Relaxed structures: P-3m1 Ge2Sb2Te5(0001) on F-43m InP(111)B

4 cells of Ge2Sb2Te5(0001) on 4 of InP(111)B, with [2-1-10] along [10-1]; the film is strained by −1.9% and −1.9% in the plane and +2.0% along its normal. The learned potential PET-MAD placed the film on the substrate, for up to three pairs of terminations. DFT then relaxed up to 6 Å on each side of the interface, with the rest of the substrate held and the rest of the film rigid, and the same atoms of each slab alone.

The strained slab of P-3m1 Ge2Sb2Te5(0001) alone (16 Ge, 16 Sb and 40 Te atoms), relaxed in r2SCAN+rVV10:
72
Lattice="8.3241 0 0 -4.162 7.2089 0 0 0 46.08" pbc="T T F"
Te 0.032 2.37 6.958
Te 4.193 2.371 6.96
Te -2.049 5.975 6.957
Te 2.112 5.975 6.96
Sb 2.077 3.591 8.699
Sb 6.24 3.593 8.698
Sb -0.005 7.196 8.698
Sb 4.16 7.196 8.698
Te 2.11 1.169 10.748
Te 6.271 1.17 10.747
Te 0.028 4.774 10.748
Te 4.19 4.775 10.748
Ge 0.01 2.379 12.448
Ge 4.172 2.379 12.448
Ge -2.071 5.983 12.448
Ge 2.091 5.983 12.448
Te 2.091 3.582 14.198
Te 6.253 3.582 14.198
Te 0.01 7.187 14.198
Te 4.172 7.187 14.198
Ge 2.091 1.177 15.949
Ge 6.253 1.177 15.949
Ge 0.01 4.782 15.949
Ge 4.173 4.782 15.949
Te 0.01 2.381 17.64
Te 4.172 2.381 17.64
Te -2.071 5.985 17.64
Te 2.091 5.985 17.64
Sb 2.092 3.581 19.709
Sb 6.254 3.581 19.709
Sb 0.011 7.186 19.709
Sb 4.173 7.186 19.709
Te 2.091 1.179 21.448
Te 6.253 1.179 21.448
Te 0.01 4.784 21.448
Te 4.173 4.784 21.448
Te 0.009 2.381 24.631
Te 4.171 2.381 24.631
Te -2.072 5.985 24.631
Te 2.09 5.985 24.631
Sb 2.091 3.581 26.37
Sb 6.253 3.581 26.37
Sb 0.01 7.186 26.37
Sb 4.172 7.186 26.37
Te 2.091 1.179 28.439
Te 6.253 1.179 28.439
Te 0.01 4.784 28.439
Te 4.172 4.784 28.439
Ge 0.01 2.379 30.13
Ge 4.172 2.379 30.13
Ge -2.071 5.983 30.13
Ge 2.091 5.983 30.13
Te 2.091 3.582 31.881
Te 6.253 3.582 31.881
Te 0.01 7.187 31.881
Te 4.172 7.187 31.881
Ge 2.091 1.177 33.632
Ge 6.253 1.177 33.632
Ge 0.01 4.782 33.632
Ge 4.173 4.782 33.632
Te 0.012 2.383 35.32
Te 4.174 2.383 35.32
Te -2.069 5.987 35.32
Te 2.093 5.987 35.32
Sb -2.065 3.585 37.376
Sb 2.097 3.585 37.376
Sb -4.146 7.189 37.376
Sb 0.016 7.189 37.376
Te 2.094 1.182 39.119
Te 6.256 1.182 39.119
Te 0.013 4.787 39.119
Te 4.175 4.787 39.119

The interface (16 Ge, 28 In, 28 P, 16 Sb and 40 Te atoms), relaxed in r2SCAN+rVV10:
128
Lattice="8.3241 0 0 -4.162 7.2089 0 0 0 71.68" pbc="T T F"
P -2.079 6.01 6.84
In -2.077 3.839 8.408
In -3.952 7.098 8.414
In -0.203 7.091 8.415
P 6.247 1.202 8.997
In 2.088 3.614 9.299
P 2.087 1.191 9.589
P -0.014 4.817 9.588
P 4.189 4.822 9.59
In 6.242 1.203 11.778
In 2.081 1.203 12.114
In 0.002 4.806 12.114
In 4.161 4.806 12.115
P 0 2.403 12.874
P 4.162 2.403 12.874
P -2.081 6.007 12.874
P 2.081 6.007 12.874
In 0 2.403 15.423
In 4.162 2.403 15.423
In -2.081 6.007 15.423
In 2.081 6.007 15.423
P 0 0 16.272
P 4.162 0 16.272
P -2.081 3.604 16.272
P 2.081 3.604 16.272
In 0 0 18.821
In 4.162 0 18.821
In -2.081 3.604 18.821
In 2.081 3.604 18.821
P 2.081 1.202 19.671
P 6.243 1.202 19.671
P 0 4.806 19.671
P 4.162 4.806 19.671
In 2.081 1.202 22.219
In 6.243 1.202 22.219
In 0 4.806 22.219
In 4.162 4.806 22.219
P 0 2.403 23.069
P 4.162 2.403 23.069
P -2.081 6.007 23.069
P 2.081 6.007 23.069
In -0.014 2.384 25.62
In 4.147 2.404 25.623
In -2.106 6.014 25.621
In 2.083 6.016 25.621
P -2.075 3.612 26.478
P 2.047 3.615 26.478
P -0.011 7.188 26.477
P 4.152 7.205 26.456
In 4.141 0.367 29.002
In 2.398 3.403 29.001
In 5.902 3.414 29.002
In 4.149 7.198 29.01
P 2.01 1.162 30.084
P 6.283 1.161 30.067
P 4.145 4.859 30.082
Te -0.033 2.428 32.674
Te 4.123 2.397 32.697
Te -2.094 5.987 32.662
Te 2.018 5.98 32.676
Sb 4.095 0.002 34.407
Sb 8.259 0.008 34.42
Sb 2.018 3.609 34.423
Sb 6.183 3.615 34.406
Te 2.032 1.185 36.505
Te 6.213 1.189 36.499
Te -0.038 4.799 36.53
Te 4.126 4.812 36.505
Ge -0.053 2.401 38.183
Ge 4.109 2.401 38.183
Ge -2.134 6.006 38.183
Ge 2.028 6.006 38.183
Te 4.109 0.001 39.934
Te 8.271 0.001 39.934
Te 2.028 3.605 39.934
Te 6.19 3.605 39.934
Ge 2.029 1.2 41.684
Ge 6.191 1.2 41.684
Ge -0.052 4.804 41.684
Ge 4.11 4.804 41.684
Te -0.053 2.403 43.375
Te 4.109 2.403 43.375
Te -2.134 6.008 43.375
Te 2.028 6.008 43.375
Sb 4.111 -0.001 45.444
Sb 8.273 -0.001 45.444
Sb 2.03 3.604 45.444
Sb 6.192 3.604 45.444
Te 2.029 1.202 47.184
Te 6.191 1.202 47.184
Te -0.052 4.806 47.184
Te 4.11 4.806 47.184
Te -0.054 2.403 50.367
Te 4.109 2.403 50.367
Te -2.135 6.008 50.367
Te 2.027 6.008 50.367
Sb 4.109 -0.001 52.106
Sb 8.271 -0.001 52.106
Sb 2.028 3.604 52.106
Sb 6.19 3.604 52.106
Te 2.028 1.202 54.175
Te 6.19 1.202 54.175
Te -0.053 4.806 54.175
Te 4.109 4.806 54.175
Ge -0.053 2.401 55.866
Ge 4.109 2.401 55.866
Ge -2.134 6.006 55.866
Ge 2.028 6.006 55.866
Te 4.109 0.001 57.616
Te 8.271 0.001 57.616
Te 2.028 3.605 57.616
Te 6.19 3.605 57.616
Ge 2.029 1.2 59.367
Ge 6.191 1.2 59.367
Ge -0.052 4.804 59.367
Ge 4.11 4.804 59.367
Te -0.051 2.406 61.055
Te 4.111 2.406 61.055
Te -2.132 6.01 61.055
Te 2.03 6.01 61.055
Sb 4.116 0.003 63.112
Sb 8.278 0.003 63.112
Sb 2.034 3.607 63.112
Sb 6.197 3.607 63.112
Te 2.031 1.205 64.855
Te 6.193 1.205 64.855
Te -0.05 4.809 64.855
Te 4.112 4.809 64.855
